Relaxed structures from a DFT study of Ga on Al's site at the threading edge (a-type) dislocation in AlN (P63mc)

They can include metastable forms and reference structures, such as a clean host or a free molecule. Learned potentials proposed many of the starting structures, and made any amorphous part.

The defect in the dipole's cell (Al339GaN340), relaxed in r2SCAN:
680
Lattice="26.4386 0 -0.0002 1.6211 26.9622 -0.0001 0 0 9.9566" pbc="T T T"
Al 23.43 19.024 0.004
Al 26.268 19.32 -0.001
Al 20.394 21.866 0.002
Ga 23.998 21.882 0.036
N 8.978 9.058 1.822
N 22.183 16.227 1.842
N 18.921 0.203 1.899
N 22.19 0.179 1.899
N 15.626 0.338 1.9
N 25.485 0.265 1.899
N 2.372 0.423 1.898
N 12.301 0.534 1.9
N 5.699 0.588 1.9
N 8.999 0.646 1.901
N 20.569 2.83 1.895
N 23.81 2.845 1.895
N 0.643 2.942 1.897
N 17.325 2.9 1.897
N 3.961 3.104 1.899
N 14.036 3.055 1.899
N 7.326 3.301 1.902
N 10.682 3.274 1.902
N 19.006 5.519 1.893
N 22.189 5.486 1.891
N 25.381 5.532 1.893
N 15.803 5.63 1.898
N 2.168 5.656 1.898
N 12.529 5.836 1.906
N 5.465 5.872 1.907
N 8.98 6.243 1.932
N 20.657 8.187 1.883
N 23.723 8.19 1.883
N 17.611 8.279 1.884
N 26.776 8.29 1.884
N 3.332 8.479 1.881
N 14.622 8.458 1.881
N 11.747 8.73 1.859
N 6.201 8.765 1.857
N 19.205 10.949 1.875
N 22.188 10.883 1.874
N 25.172 10.952 1.876
N 1.676 11.145 1.879
N 16.265 11.135 1.878
N 4.58 11.389 1.873
N 13.363 11.369 1.873
N 7.48 11.626 1.859
N 10.473 11.617 1.859
N 20.711 13.602 1.865
N 23.66 13.602 1.865
N 17.801 13.809 1.875
N 26.572 13.811 1.876
N 3.045 14.045 1.877
N 14.893 14.038 1.877
N 5.977 14.247 1.872
N 11.968 14.241 1.872
N 8.975 14.314 1.87
N 19.324 16.463 1.866
N 25.042 16.459 1.868
N 1.503 16.707 1.879
N 16.427 16.712 1.877
N 4.453 16.892 1.879
N 13.484 16.894 1.878
N 7.459 16.988 1.878
N 10.484 16.989 1.877
N 20.89 19.119 1.858
N 23.463 19.122 1.852
N 18.066 19.368 1.874
N 26.292 19.353 1.879
N 2.831 19.522 1.883
N 15.097 19.538 1.881
N 5.887 19.634 1.884
N 12.054 19.643 1.883
N 8.973 19.676 1.883
N 20.405 21.846 1.906
N 17.033 22.082 1.898
N 27.325 22.05 1.901
N 4.156 22.211 1.894
N 13.781 22.242 1.893
N 7.376 22.304 1.892
N 10.575 22.316 1.892
N 22.173 24.469 1.904
N 25.499 24.544 1.903
N 18.847 24.581 1.902
N 2.403 24.719 1.898
N 15.518 24.785 1.898
N 5.708 24.875 1.897
N 12.235 24.925 1.897
N 8.978 24.955 1.896
N 23.942 21.833 1.97
Al 22.152 20.652 2.385
Al 18.626 21.105 2.448
Al 18.934 2.011 2.475
Al 22.19 1.985 2.475
Al 15.654 2.143 2.475
Al 25.462 2.066 2.476
Al 2.332 2.218 2.477
Al 12.329 2.343 2.476
Al 5.671 2.393 2.477
Al 9 2.464 2.476
Al 20.59 4.628 2.477
Al 23.793 4.642 2.477
Al 0.581 4.736 2.479
Al 17.381 4.699 2.478
Al 3.856 4.894 2.481
Al 14.131 4.851 2.48
Al 7.226 5.098 2.497
Al 10.792 5.066 2.504
Al 19.103 7.315 2.48
Al 22.19 7.281 2.479
Al 25.282 7.327 2.481
Al 1.908 7.448 2.483
Al 16.048 7.425 2.483
Al 4.899 7.637 2.485
Al 13.058 7.608 2.485
Al 7.712 7.941 2.494
Al 10.224 7.913 2.49
Al 20.678 9.977 2.479
Al 23.699 9.98 2.479
Al 17.68 10.075 2.479
Al 26.701 10.084 2.48
Al 3.211 10.278 2.479
Al 14.735 10.259 2.478
Al 6.109 10.539 2.475
Al 11.835 10.512 2.474
Al 8.974 10.758 2.473
Al 19.204 12.732 2.476
Al 22.185 12.659 2.475
Al 25.169 12.734 2.477
Al 1.659 12.941 2.477
Al 16.279 12.933 2.476
Al 4.571 13.176 2.477
Al 13.369 13.161 2.475
Al 7.491 13.377 2.478
Al 10.455 13.37 2.478
Al 20.696 15.365 2.472
Al 23.668 15.363 2.474
Al 17.804 15.602 2.474
Al 26.563 15.601 2.476
Al 3.033 15.838 2.478
Al 14.901 15.834 2.476
Al 5.981 16.022 2.479
Al 11.961 16.017 2.478
Al 8.972 16.085 2.478
Al 22.177 17.957 2.451
Al 19.407 18.249 2.466
Al 24.944 18.243 2.468
Al 1.397 18.499 2.478
Al 16.528 18.509 2.475
Al 4.39 18.677 2.477
Al 13.546 18.681 2.476
Al 7.44 18.77 2.477
Al 10.505 18.771 2.476
Al 25.736 21.083 2.472
Al 2.578 21.295 2.47
Al 15.353 21.313 2.467
Al 5.793 21.416 2.473
Al 12.155 21.427 2.472
Al 8.977 21.461 2.474
Al 20.489 23.648 2.463
Al 23.847 23.649 2.481
Al 27.216 23.835 2.473
Al 17.134 23.872 2.469
Al 4.091 23.997 2.474
Al 13.844 24.033 2.473
Al 7.359 24.094 2.474
Al 10.598 24.108 2.474
Al 22.17 26.291 2.472
Al 18.872 26.392 2.472
Al 25.473 26.353 2.474
Al 2.362 26.512 2.475
Al 15.549 26.586 2.473
Al 5.686 26.67 2.474
Al 12.251 26.728 2.474
Al 8.979 26.756 2.474
N 7.683 7.845 4.345
N 10.256 7.826 4.345
N 8.973 10.728 4.331
N 20.684 15.335 4.347
N 23.679 15.334 4.348
N 22.18 17.897 4.31
N 19.403 18.213 4.345
N 24.951 18.206 4.347
N 18.933 2.031 4.386
N 22.191 2.004 4.386
N 25.464 2.09 4.385
N 2.333 2.247 4.387
N 15.651 2.167 4.388
N 5.674 2.421 4.392
N 12.323 2.369 4.392
N 8.999 2.487 4.393
N 20.591 4.64 4.381
N 17.385 4.712 4.383
N 23.793 4.656 4.381
N 0.577 4.753 4.383
N 3.85 4.915 4.387
N 14.134 4.869 4.388
N 7.236 5.127 4.395
N 10.77 5.102 4.395
N 19.108 7.312 4.372
N 22.19 7.282 4.373
N 25.277 7.327 4.372
N 1.892 7.44 4.371
N 16.062 7.415 4.371
N 4.866 7.611 4.364
N 13.089 7.582 4.365
N 20.676 9.967 4.366
N 23.702 9.97 4.367
N 17.674 10.058 4.367
N 26.706 10.069 4.367
N 14.729 10.237 4.367
N 3.216 10.257 4.367
N 6.113 10.509 4.356
N 11.83 10.483 4.357
N 22.185 12.643 4.359
N 19.19 12.711 4.361
N 25.182 12.714 4.362
N 1.674 12.92 4.367
N 16.264 12.91 4.366
N 13.355 13.139 4.364
N 4.585 13.155 4.364
N 10.446 13.35 4.354
N 7.498 13.358 4.354
N 17.792 15.577 4.361
N 26.575 15.578 4.363
N 3.043 15.82 4.368
N 14.891 15.814 4.367
N 5.987 16.009 4.365
N 11.953 16.003 4.365
N 8.972 16.074 4.364
N 1.39 18.485 4.371
N 16.534 18.491 4.369
N 4.387 18.672 4.374
N 13.549 18.672 4.372
N 7.44 18.768 4.373
N 10.505 18.768 4.372
N 22.163 20.713 4.426
N 18.636 21.112 4.392
N 25.715 21.095 4.406
N 2.567 21.306 4.388
N 15.362 21.321 4.386
N 5.788 21.428 4.383
N 12.159 21.436 4.382
N 8.977 21.471 4.381
N 20.487 23.678 4.39
N 23.847 23.666 4.4
N 17.133 23.897 4.388
N 27.215 23.862 4.388
N 4.091 24.022 4.387
N 7.36 24.115 4.385
N 10.598 24.126 4.384
N 13.843 24.053 4.385
N 22.17 26.311 4.39
N 18.868 26.418 4.389
N 25.474 26.377 4.389
N 2.364 26.542 4.387
N 15.544 26.614 4.389
N 5.689 26.699 4.388
N 8.98 26.78 4.388
N 12.248 26.751 4.388
Al 12.54 5.842 4.941
Al 5.449 5.88 4.94
Al 8.975 6.299 4.863
Al 8.976 8.998 4.943
Al 18.917 0.228 4.963
Al 22.191 0.203 4.964
Al 25.488 0.295 4.964
Al 15.62 0.365 4.962
Al 2.374 0.454 4.964
Al 5.701 0.613 4.962
Al 12.298 0.558 4.961
Al 8.998 0.667 4.961
Al 20.57 2.849 4.963
Al 17.324 2.921 4.962
Al 23.811 2.866 4.963
Al 0.644 2.967 4.962
Al 3.96 3.131 4.96
Al 14.034 3.078 4.96
Al 7.325 3.326 4.954
Al 10.68 3.302 4.954
Al 19.011 5.528 4.962
Al 22.189 5.497 4.963
Al 25.377 5.544 4.961
Al 15.813 5.639 4.958
Al 2.158 5.668 4.957
Al 20.657 8.185 4.965
Al 23.723 8.189 4.965
Al 17.613 8.272 4.966
Al 26.773 8.284 4.966
Al 14.628 8.441 4.966
Al 3.325 8.464 4.966
Al 6.205 8.728 4.957
Al 11.743 8.695 4.957
Al 19.198 10.935 4.967
Al 22.188 10.872 4.967
Al 25.179 10.939 4.967
Al 1.686 11.126 4.966
Al 16.255 11.115 4.965
Al 13.351 11.345 4.964
Al 4.592 11.365 4.964
Al 7.49 11.597 4.962
Al 10.461 11.587 4.962
Al 20.703 13.583 4.966
Al 23.667 13.582 4.967
Al 17.787 13.787 4.964
Al 26.586 13.789 4.966
Al 3.06 14.023 4.966
Al 14.878 14.015 4.965
Al 5.99 14.227 4.966
Al 11.954 14.22 4.966
Al 8.974 14.298 4.964
Al 22.181 16.198 4.962
Al 19.319 16.434 4.962
Al 25.045 16.429 4.965
Al 1.508 16.686 4.969
Al 16.422 16.69 4.966
Al 4.459 16.877 4.97
Al 13.478 16.877 4.968
Al 7.462 16.979 4.968
Al 10.482 16.978 4.968
Al 20.923 19.032 4.973
Al 23.434 19.022 4.99
Al 18.098 19.341 4.972
Al 26.261 19.324 4.977
Al 2.818 19.514 4.974
Al 15.112 19.527 4.971
Al 5.883 19.633 4.97
Al 12.059 19.64 4.969
Al 8.973 19.676 4.969
Al 20.377 21.882 4.986
Al 23.95 21.866 4.993
Al 17.036 22.1 4.967
Al 27.323 22.072 4.972
Al 4.153 22.228 4.968
Al 7.376 22.318 4.967
Al 10.577 22.328 4.966
Al 13.785 22.255 4.966
Al 22.165 24.495 4.967
Al 18.84 24.608 4.965
Al 25.506 24.573 4.968
Al 2.405 24.748 4.967
Al 15.514 24.808 4.964
Al 5.71 24.899 4.966
Al 12.234 24.944 4.964
Al 8.98 24.975 4.964
N 11.747 8.73 6.837
N 6.201 8.765 6.835
N 8.978 9.058 6.801
N 7.48 11.626 6.837
N 10.473 11.617 6.837
N 20.711 13.603 6.843
N 23.66 13.602 6.844
N 8.975 14.313 6.848
N 22.182 16.228 6.819
N 19.323 16.463 6.844
N 25.042 16.459 6.847
N 20.889 19.117 6.825
N 23.463 19.12 6.841
N 18.92 0.204 6.877
N 22.19 0.178 6.878
N 15.625 0.338 6.878
N 25.485 0.266 6.877
N 2.372 0.424 6.876
N 12.301 0.534 6.879
N 5.699 0.588 6.878
N 8.999 0.646 6.88
N 20.569 2.83 6.873
N 23.81 2.845 6.874
N 0.644 2.942 6.875
N 17.324 2.9 6.875
N 3.961 3.104 6.877
N 14.036 3.055 6.878
N 7.326 3.301 6.88
N 10.682 3.274 6.88
N 19.006 5.519 6.871
N 22.189 5.486 6.87
N 25.381 5.532 6.872
N 15.803 5.63 6.876
N 2.168 5.657 6.877
N 12.529 5.836 6.884
N 5.465 5.872 6.885
N 8.98 6.243 6.91
N 20.657 8.187 6.862
N 23.723 8.19 6.862
N 17.611 8.28 6.862
N 26.776 8.29 6.862
N 3.332 8.479 6.859
N 14.622 8.458 6.86
N 19.205 10.949 6.854
N 22.188 10.883 6.853
N 25.172 10.952 6.854
N 1.676 11.145 6.857
N 16.265 11.135 6.857
N 4.58 11.389 6.851
N 13.363 11.369 6.851
N 17.801 13.809 6.853
N 26.572 13.811 6.854
N 3.045 14.045 6.856
N 14.893 14.038 6.855
N 5.977 14.247 6.851
N 11.968 14.241 6.85
N 1.503 16.707 6.857
N 16.427 16.712 6.855
N 4.454 16.892 6.857
N 13.484 16.894 6.856
N 7.459 16.988 6.856
N 10.484 16.989 6.856
N 26.293 19.35 6.853
N 18.065 19.368 6.852
N 2.832 19.522 6.861
N 15.096 19.538 6.859
N 5.887 19.634 6.862
N 12.053 19.643 6.861
N 8.973 19.676 6.862
N 20.395 21.849 6.879
N 23.942 21.837 6.885
N 17.03 22.083 6.875
N 27.329 22.052 6.875
N 4.156 22.211 6.872
N 13.78 22.242 6.871
N 7.376 22.304 6.87
N 10.575 22.317 6.87
N 22.169 24.47 6.881
N 25.504 24.546 6.88
N 18.846 24.582 6.881
N 2.403 24.72 6.877
N 15.517 24.785 6.877
N 5.708 24.875 6.875
N 12.235 24.925 6.875
N 8.978 24.955 6.875
Al 22.175 17.957 7.433
Al 19.406 18.249 7.444
Al 24.946 18.242 7.448
Al 22.126 20.654 7.353
Al 18.619 21.106 7.431
Al 25.726 21.087 7.417
Al 2.577 21.295 7.447
Al 15.351 21.313 7.446
Al 20.488 23.649 7.444
Al 23.849 23.637 7.432
Al 27.217 23.835 7.449
Al 17.133 23.873 7.448
Al 18.934 2.011 7.453
Al 22.19 1.985 7.453
Al 15.654 2.143 7.454
Al 25.463 2.066 7.454
Al 2.332 2.218 7.455
Al 12.329 2.343 7.455
Al 5.671 2.393 7.455
Al 9 2.464 7.455
Al 20.59 4.628 7.455
Al 23.793 4.642 7.456
Al 0.581 4.736 7.457
Al 17.381 4.699 7.456
Al 3.856 4.894 7.459
Al 14.131 4.851 7.459
Al 7.226 5.098 7.475
Al 10.792 5.066 7.482
Al 19.103 7.315 7.459
Al 22.19 7.281 7.458
Al 25.282 7.327 7.459
Al 1.908 7.448 7.462
Al 16.048 7.425 7.461
Al 4.899 7.637 7.463
Al 13.058 7.608 7.463
Al 7.712 7.941 7.472
Al 10.223 7.913 7.468
Al 20.678 9.977 7.457
Al 23.699 9.98 7.457
Al 17.68 10.075 7.458
Al 26.701 10.084 7.458
Al 3.211 10.278 7.457
Al 14.735 10.259 7.456
Al 6.11 10.539 7.453
Al 11.835 10.512 7.452
Al 8.974 10.758 7.451
Al 19.204 12.732 7.454
Al 22.185 12.659 7.453
Al 25.169 12.734 7.455
Al 1.659 12.941 7.455
Al 16.279 12.933 7.454
Al 4.571 13.176 7.455
Al 13.369 13.161 7.454
Al 7.491 13.377 7.456
Al 10.455 13.37 7.456
Al 20.696 15.365 7.45
Al 23.667 15.364 7.452
Al 17.804 15.602 7.452
Al 26.563 15.601 7.454
Al 3.034 15.838 7.456
Al 14.901 15.834 7.454
Al 5.981 16.022 7.457
Al 11.961 16.017 7.456
Al 8.973 16.085 7.456
Al 1.396 18.499 7.456
Al 16.527 18.508 7.454
Al 4.39 18.677 7.456
Al 13.546 18.681 7.454
Al 7.441 18.77 7.455
Al 10.505 18.771 7.455
Al 5.793 21.416 7.451
Al 12.155 21.427 7.451
Al 8.977 21.461 7.452
Al 4.092 23.997 7.452
Al 13.843 24.033 7.451
Al 7.359 24.094 7.452
Al 10.598 24.108 7.452
Al 22.17 26.29 7.45
Al 18.872 26.393 7.451
Al 25.473 26.353 7.45
Al 2.362 26.513 7.453
Al 15.549 26.587 7.452
Al 5.686 26.67 7.453
Al 12.251 26.728 7.452
Al 8.979 26.756 7.452
N 1.893 7.44 9.349
N 16.062 7.415 9.349
N 4.866 7.611 9.343
N 13.089 7.582 9.344
N 7.683 7.845 9.323
N 10.256 7.826 9.323
N 20.676 9.967 9.345
N 23.702 9.97 9.345
N 17.674 10.058 9.345
N 26.706 10.069 9.346
N 14.729 10.237 9.346
N 3.216 10.257 9.345
N 6.113 10.509 9.334
N 11.83 10.483 9.335
N 8.973 10.728 9.309
N 22.185 12.643 9.337
N 19.19 12.71 9.339
N 25.182 12.714 9.34
N 1.674 12.92 9.345
N 16.264 12.91 9.344
N 13.355 13.138 9.343
N 4.585 13.154 9.342
N 10.446 13.35 9.333
N 7.498 13.357 9.332
N 20.684 15.334 9.325
N 23.68 15.334 9.326
N 17.791 15.577 9.339
N 26.575 15.578 9.341
N 3.044 15.819 9.346
N 14.891 15.814 9.345
N 5.988 16.008 9.344
N 11.953 16.003 9.343
N 8.972 16.074 9.342
N 22.176 17.895 9.291
N 19.402 18.213 9.323
N 24.952 18.209 9.328
N 1.394 18.482 9.35
N 16.533 18.491 9.347
N 18.933 2.031 9.365
N 22.191 2.005 9.364
N 25.465 2.092 9.363
N 2.334 2.248 9.365
N 15.651 2.167 9.366
N 5.675 2.421 9.37
N 12.323 2.369 9.37
N 8.999 2.487 9.371
N 20.591 4.641 9.359
N 17.384 4.712 9.361
N 23.793 4.656 9.359
N 0.577 4.753 9.361
N 3.85 4.915 9.366
N 14.134 4.869 9.366
N 7.236 5.127 9.373
N 10.77 5.102 9.373
N 19.108 7.312 9.351
N 22.19 7.282 9.351
N 25.277 7.327 9.351
N 4.388 18.671 9.352
N 13.548 18.672 9.351
N 7.44 18.768 9.351
N 10.505 18.768 9.35
N 22.05 20.688 9.379
N 18.629 21.113 9.372
N 25.763 21.083 9.354
N 2.573 21.307 9.366
N 15.361 21.322 9.364
N 5.79 21.428 9.361
N 12.159 21.436 9.36
N 8.978 21.471 9.359
N 20.488 23.675 9.37
N 23.852 23.705 9.356
N 17.132 23.896 9.366
N 27.218 23.864 9.368
N 4.092 24.022 9.365
N 7.36 24.115 9.363
N 10.598 24.127 9.362
N 13.843 24.053 9.364
N 22.169 26.314 9.369
N 18.868 26.417 9.368
N 25.477 26.383 9.367
N 2.365 26.544 9.366
N 15.544 26.614 9.367
N 5.689 26.699 9.366
N 8.98 26.78 9.366
N 12.248 26.751 9.366
Al 8.975 6.299 9.841
Al 18.916 0.228 9.941
Al 22.19 0.204 9.941
Al 25.49 0.298 9.942
Al 15.62 0.364 9.941
Al 2.375 0.455 9.942
Al 5.701 0.613 9.94
Al 12.298 0.558 9.94
Al 8.998 0.667 9.939
Al 20.569 2.849 9.941
Al 17.324 2.921 9.94
Al 23.811 2.867 9.941
Al 0.644 2.968 9.94
Al 3.96 3.131 9.938
Al 14.034 3.078 9.938
Al 7.326 3.326 9.932
Al 10.68 3.302 9.932
Al 19.011 5.528 9.94
Al 22.189 5.497 9.941
Al 25.377 5.545 9.94
Al 15.813 5.639 9.936
Al 2.158 5.669 9.935
Al 12.54 5.842 9.919
Al 5.45 5.88 9.918
Al 20.657 8.185 9.944
Al 23.723 8.189 9.944
Al 17.613 8.272 9.944
Al 26.773 8.284 9.944
Al 14.628 8.441 9.944
Al 3.325 8.464 9.944
Al 6.205 8.728 9.935
Al 11.743 8.695 9.935
Al 8.976 8.998 9.921
Al 19.198 10.935 9.945
Al 22.188 10.872 9.945
Al 25.179 10.939 9.946
Al 1.686 11.126 9.944
Al 16.255 11.115 9.944
Al 13.351 11.345 9.942
Al 4.593 11.365 9.943
Al 7.49 11.597 9.94
Al 10.461 11.587 9.94
Al 20.702 13.582 9.945
Al 23.667 13.582 9.945
Al 17.787 13.787 9.942
Al 26.585 13.789 9.944
Al 3.06 14.023 9.945
Al 14.878 14.015 9.943
Al 5.99 14.227 9.945
Al 11.955 14.22 9.944
Al 8.974 14.298 9.943
Al 22.181 16.196 9.94
Al 19.319 16.435 9.94
Al 25.044 16.429 9.943
Al 1.51 16.684 9.947
Al 16.422 16.69 9.944
Al 4.46 16.877 9.948
Al 13.478 16.877 9.947
Al 7.462 16.979 9.947
Al 10.482 16.978 9.946
Al 18.096 19.342 9.949
Al 15.111 19.527 9.949
Al 5.884 19.633 9.949
Al 12.059 19.64 9.948
Al 8.974 19.676 9.947
Al 17.036 22.099 9.946
Al 4.156 22.228 9.947
Al 7.376 22.318 9.945
Al 10.577 22.328 9.944
Al 13.785 22.255 9.945
Al 22.162 24.498 9.944
Al 18.841 24.604 9.943
Al 25.514 24.584 9.945
Al 2.407 24.751 9.945
Al 15.515 24.808 9.942
Al 5.711 24.9 9.944
Al 12.234 24.944 9.942
Al 8.98 24.975 9.943
Al 20.92 19.039 9.954
Al 2.82 19.513 9.951
Al 27.336 22.074 9.95
